Relaxed structures: Ccce AuSn4(010) on P-3m1 La2O3(0001)

3 cells of AuSn4(010) on 10 of La2O3(0001), with [100] along [1-100]; the film is strained by +4.0% and +0.4% in the plane and −2.6% along its normal. The learned potential PET-MAD placed the film on the substrate, for up to three pairs of terminations. DFT then relaxed up to 6 Å on each side of the interface, with the rest of the substrate held and the rest of the film rigid, and the same atoms of each slab alone.

The interface (12 Au, 60 La, 90 O and 48 Sn atoms), relaxed in r2SCAN+rVV10:
210
Lattice="0 6.7967 0 -19.6205 0 0 0 0 43.2" pbc="T T F"
O -15.698 2.262 7.528
O -11.774 2.262 7.528
O -7.849 2.262 7.528
O -3.925 2.262 7.528
O -0.001 2.262 7.528
O -17.66 5.66 7.528
O -13.736 5.66 7.528
O -9.812 5.66 7.528
O -5.888 5.66 7.528
O -1.963 5.66 7.528
La -17.661 1.127 8.156
La -13.737 1.127 8.156
La -9.813 1.127 8.156
La -5.889 1.127 8.156
La -1.965 1.127 8.156
La -15.699 4.525 8.156
La -11.775 4.525 8.156
La -7.851 4.525 8.156
La -3.927 4.525 8.156
La -0.003 4.525 8.156
O -19.618 0.007 9.691
O -15.694 0.007 9.691
O -11.77 0.007 9.691
O -7.846 0.007 9.691
O -3.922 0.007 9.691
O -17.656 3.405 9.691
O -13.732 3.405 9.691
O -9.808 3.405 9.691
O -5.883 3.405 9.691
O -1.959 3.405 9.691
La -15.699 2.263 11.186
La -11.775 2.263 11.186
La -7.851 2.263 11.186
La -3.927 2.263 11.186
La -0.003 2.263 11.186
La -17.661 5.662 11.186
La -13.737 5.662 11.186
La -9.813 5.662 11.186
La -5.889 5.662 11.186
La -1.965 5.662 11.186
O -17.656 1.134 11.859
O -13.732 1.134 11.859
O -9.808 1.134 11.859
O -5.884 1.134 11.859
O -1.96 1.134 11.859
O -19.619 4.532 11.859
O -15.694 4.532 11.859
O -11.77 4.532 11.859
O -7.846 4.532 11.859
O -3.922 4.532 11.859
O -15.696 2.266 13.625
O -11.772 2.266 13.625
O -7.848 2.266 13.625
O -3.924 2.266 13.625
O 0 2.266 13.625
O -17.659 5.664 13.625
O -13.734 5.664 13.625
O -9.81 5.664 13.625
O -5.886 5.664 13.625
O -1.962 5.664 13.625
La -17.659 1.133 14.283
La -13.734 1.133 14.283
La -9.81 1.133 14.283
La -5.886 1.133 14.283
La -1.962 1.133 14.283
La -15.696 4.531 14.283
La -11.772 4.531 14.283
La -7.848 4.531 14.283
La -3.924 4.531 14.283
La 0 4.531 14.283
O -15.696 0 15.774
O -11.772 0 15.774
O -7.848 0 15.774
O -3.924 0 15.774
O 0 0 15.774
O -17.659 3.398 15.774
O -13.734 3.398 15.774
O -9.81 3.398 15.774
O -5.886 3.398 15.774
O -1.962 3.398 15.774
La -15.696 2.266 17.264
La -11.772 2.266 17.264
La -7.848 2.266 17.264
La -3.924 2.266 17.264
La 0 2.266 17.264
La -17.659 5.664 17.264
La -13.734 5.664 17.264
La -9.81 5.664 17.264
La -5.886 5.664 17.264
La -1.962 5.664 17.264
O -17.659 1.133 17.922
O -13.734 1.133 17.922
O -9.81 1.133 17.922
O -5.886 1.133 17.922
O -1.962 1.133 17.922
O -15.696 4.531 17.922
O -11.772 4.531 17.922
O -7.848 4.531 17.922
O -3.924 4.531 17.922
O 0 4.531 17.922
O -3.922 2.277 19.612
O -19.603 2.32 19.69
O -7.869 2.329 19.696
O -17.714 5.626 19.73
O -9.76 5.631 19.729
O -13.74 5.716 19.747
O -15.659 2.214 19.754
O -11.813 2.213 19.763
O -1.937 5.647 19.793
O -5.899 5.653 19.776
La -5.879 1.181 20.342
La -1.973 1.179 20.349
La -17.696 1.11 20.371
La -13.737 1.128 20.413
La -9.767 1.11 20.366
La -15.718 4.517 20.39
La -11.758 4.523 20.39
La -7.815 4.528 20.437
La -3.925 4.486 20.36
La -0.021 4.506 20.435
O -5.71 3.244 21.772
O -2.131 3.234 21.798
O -3.906 0.142 21.923
O -7.77 0.352 21.878
O -0.081 0.387 21.928
O -17.423 3.177 21.916
O -10.066 3.213 21.926
O -13.76 3.714 21.913
O -16.045 6.562 22.013
O -11.449 6.551 22.003
O -13.741 1.058 23.1
O -7.828 4.571 23.116
O -0.011 4.578 23.111
La -11.683 2.146 23.326
La -15.783 2.178 23.341
La -3.938 2.396 23.313
La -5.849 5.799 23.327
La -2.007 5.781 23.299
La -7.815 2.246 23.364
La -0.026 2.259 23.388
La -13.75 5.539 23.421
La -9.832 5.623 23.49
La -17.648 5.663 23.519
O -3.928 4.67 23.801
O -9.73 1.093 24.145
O -5.838 1.226 24.122
O -17.724 1.127 24.2
O -2.027 1.207 24.177
O -15.728 4.379 24.248
O -11.774 4.362 24.233
Sn -2.401 1.105 26.376
Sn -11.818 4.096 26.433
Au -7.202 5.879 26.352
Au -0.603 5.894 26.381
Sn -5.386 1.058 26.47
Sn -15.6 4.136 26.508
Sn -18.318 0.983 26.604
Sn -9.104 0.98 26.556
Au -13.698 5.984 26.616
Sn -11.945 1.173 26.848
Sn -8.948 3.893 26.79
Sn -2.457 4.003 26.832
Sn -15.466 1.189 26.942
Sn -18.471 3.904 26.893
Sn -5.35 3.987 26.876
Sn -1.765 0.259 29.53
Sn -4.986 1.299 29.533
Sn -8.253 0.242 29.552
Sn -18.078 1.332 29.618
Sn -15.898 3.541 29.585
Sn -9.366 3.574 29.648
Sn -12.613 4.688 29.584
Sn -19.207 4.78 29.648
Sn -6.104 4.764 29.648
Sn -14.76 0.172 29.673
Sn -11.472 1.414 29.677
Sn -2.845 3.528 29.675
Au -13.697 2.459 31.103
Au -7.156 2.459 31.103
Au -0.616 2.459 31.103
Au -16.967 5.857 31.103
Au -10.426 5.857 31.103
Au -3.886 5.857 31.103
Sn -19.185 0.171 32.567
Sn -12.645 0.171 32.567
Sn -6.105 0.171 32.567
Sn -15.91 1.33 32.59
Sn -9.37 1.33 32.59
Sn -2.829 1.33 32.59
Sn -18.016 3.584 32.583
Sn -11.476 3.584 32.583
Sn -4.936 3.584 32.583
Sn -14.74 4.75 32.564
Sn -8.2 4.75 32.564
Sn -1.659 4.75 32.564
Sn -18.785 0.513 35.447
Sn -15.14 0.516 35.394
Sn -12.245 0.513 35.447
Sn -8.6 0.516 35.394
Sn -5.705 0.513 35.447
Sn -2.06 0.516 35.394
Sn -18.785 4.393 35.383
Sn -15.145 4.4 35.442
Sn -12.245 4.393 35.383
Sn -8.604 4.4 35.442
Sn -5.705 4.393 35.383
Sn -2.064 4.4 35.442
Au -16.964 2.455 35.707
Au -10.424 2.455 35.707
Au -3.883 2.455 35.707

The strained slab of Ccce AuSn4(010) alone (12 Au and 48 Sn atoms), relaxed in r2SCAN+rVV10:
60
Lattice="0 6.7967 0 -19.6205 0 0 0 0 22.4" pbc="T T F"
Au -13.68 5.734 6.555
Au -7.139 5.734 6.554
Au -0.599 5.734 6.554
Sn -18.407 0.878 6.85
Sn -11.867 0.878 6.85
Sn -5.327 0.878 6.85
Sn -15.504 0.869 6.947
Sn -8.963 0.87 6.947
Sn -2.423 0.87 6.947
Sn -18.395 3.801 6.945
Sn -15.491 3.792 6.85
Sn -11.855 3.801 6.945
Sn -8.951 3.793 6.85
Sn -5.315 3.801 6.945
Sn -2.411 3.792 6.85
Sn -14.758 0.067 9.745
Sn -8.218 0.067 9.745
Sn -1.678 0.067 9.745
Sn -18.019 1.232 9.726
Sn -11.479 1.232 9.726
Sn -4.939 1.232 9.726
Sn -15.881 3.439 9.726
Sn -9.341 3.439 9.726
Sn -2.801 3.439 9.726
Sn -19.143 4.605 9.743
Sn -12.602 4.605 9.743
Sn -6.062 4.605 9.743
Au -13.681 2.336 11.219
Au -7.141 2.336 11.219
Au -0.601 2.336 11.219
Au -16.951 5.734 11.219
Au -10.411 5.734 11.219
Au -3.871 5.734 11.219
Sn -19.17 0.049 12.683
Sn -12.63 0.049 12.683
Sn -6.09 0.049 12.683
Sn -15.895 1.208 12.706
Sn -9.354 1.208 12.706
Sn -2.814 1.208 12.706
Sn -18.001 3.462 12.7
Sn -11.461 3.462 12.7
Sn -4.921 3.462 12.7
Sn -14.725 4.627 12.681
Sn -8.184 4.627 12.681
Sn -1.644 4.627 12.681
Sn -15.125 0.394 15.511
Sn -8.585 0.394 15.511
Sn -2.045 0.394 15.511
Sn -18.77 4.27 15.499
Sn -12.23 4.27 15.499
Sn -5.689 4.27 15.499
Sn -18.77 0.39 15.563
Sn -12.23 0.39 15.563
Sn -5.69 0.39 15.563
Sn -15.129 4.277 15.559
Sn -8.589 4.277 15.559
Sn -2.049 4.277 15.559
Au -16.948 2.333 15.824
Au -10.408 2.333 15.824
Au -3.868 2.333 15.824
